Relaxed structures: Fm-3m LiBr(100) on Pnma Sb2S3(100)

3 cells of LiBr(100) on 1 of Sb2S3(100), with [011] along [010]; the film is strained by −0.2% and −2.8% in the plane and +1.2% along its normal. The learned potential PET-MAD placed the film on the substrate, for up to three pairs of terminations. DFT then relaxed up to 6 Å on each side of the interface, with the rest of the substrate held and the rest of the film rigid, and the same atoms of each slab alone.

The interface (21 Br, 21 Li, 24 S and 16 Sb atoms), relaxed in r2SCAN+rVV10:
82
Lattice="3.8389 0 0 0 11.2201 0 0 0 56" pbc="T T F"
S 0.951 2.081 7.509
Sb 2.872 0.428 8.198
S 2.871 4.945 8.25
S 0.956 9.772 9.325
Sb 0.952 3.829 9.437
Sb 2.875 7.598 10.186
S 2.874 1.307 10.469
S 0.954 6.249 11.22
Sb 0.949 10.801 11.561
S 2.873 9.023 12.237
S 0.96 3.47 13.239
Sb 2.879 5.224 13.891
S 2.879 0.681 14.163
S 0.96 6.979 15.012
Sb 0.96 1.948 15.257
Sb 2.879 9.272 15.912
S 2.879 4.241 16.157
S 0.96 10.539 17.006
Sb 0.96 5.997 17.278
S 2.879 7.751 17.93
S 0.96 2.14 18.961
Sb 2.879 0.387 19.613
S 2.879 4.929 19.885
S 0.96 9.851 20.733
Sb 0.96 3.662 20.978
Sb 2.879 7.558 21.634
S 2.879 1.369 21.879
S 0.96 6.291 22.727
Sb 0.96 10.834 22.999
S 2.879 9.08 23.651
S 0.976 3.398 24.651
Sb 2.903 5.194 25.299
S 2.894 0.638 25.658
S 0.976 6.936 26.378
Sb 0.975 1.984 26.713
Sb 2.893 9.463 27.35
S 2.897 4.165 27.54
S 0.973 10.585 28.538
Sb 0.977 6.036 28.653
S 2.897 7.71 29.324
Br 1.001 2.134 31.796
Br 0.998 5.827 32.043
Li 2.916 7.817 31.981
Li 2.919 0.251 32.126
Br 0.998 9.631 32.074
Li 2.919 3.932 32.198
Li 1 2.117 34.705
Li 0.999 5.902 34.739
Li 0.999 9.59 34.694
Br 2.919 0.288 34.764
Br 2.919 3.978 34.775
Br 2.919 7.73 34.778
Li 2.919 0.258 37.512
Br 1 2.127 37.512
Li 2.919 3.998 37.512
Br 1 5.868 37.512
Li 2.919 7.738 37.512
Br 1 9.608 37.512
Br 2.919 0.258 40.267
Li 1 2.127 40.267
Br 2.919 3.998 40.267
Li 1 5.868 40.267
Br 2.919 7.738 40.267
Li 1 9.608 40.267
Li 2.919 0.258 43.021
Br 1 2.127 43.021
Li 2.919 3.998 43.021
Br 1 5.868 43.021
Li 2.919 7.738 43.021
Br 1 9.608 43.021
Br 2.925 0.255 45.729
Br 2.925 3.995 45.729
Br 2.925 7.735 45.729
Li 1.013 2.134 45.818
Li 1.013 5.874 45.818
Li 1.013 9.614 45.818
Li 2.917 0.258 48.301
Li 2.917 3.998 48.301
Li 2.917 7.738 48.301
Br 0.997 2.123 48.548
Br 0.997 5.863 48.548
Br 0.997 9.604 48.548

The strained slab of Fm-3m LiBr(100) alone (21 Br and 21 Li atoms), relaxed in r2SCAN+rVV10:
42
Lattice="3.8389 0 0 0 11.2201 0 0 0 30.24" pbc="T T F"
Br 1.005 2.129 6.843
Br 1.006 5.867 6.836
Br 1.004 9.609 6.836
Li 2.92 0.271 7.092
Li 2.92 3.993 7.091
Li 2.922 7.739 7.085
Li 1.002 5.872 9.542
Li 1 9.614 9.544
Li 1.002 2.134 9.576
Br 2.922 0.259 9.662
Br 2.923 4 9.663
Br 2.923 7.739 9.654
Li 2.922 0.261 12.368
Br 1.003 2.131 12.368
Li 2.922 4.001 12.368
Br 1.003 5.871 12.368
Li 2.922 7.741 12.368
Br 1.003 9.611 12.368
Br 2.922 0.261 15.123
Li 1.003 2.131 15.123
Br 2.922 4.001 15.123
Li 1.003 5.871 15.123
Br 2.922 7.741 15.123
Li 1.003 9.611 15.123
Li 2.922 0.261 17.877
Br 1.003 2.131 17.877
Li 2.922 4.001 17.877
Br 1.003 5.871 17.877
Li 2.922 7.741 17.877
Br 1.003 9.611 17.877
Br 2.928 0.259 20.585
Br 2.928 3.999 20.585
Br 2.928 7.739 20.585
Li 1.016 2.138 20.674
Li 1.016 5.878 20.674
Li 1.016 9.618 20.674
Li 2.92 0.262 23.157
Li 2.92 4.002 23.157
Li 2.92 7.742 23.157
Br 1 2.127 23.404
Br 1 5.867 23.404
Br 1 9.607 23.404
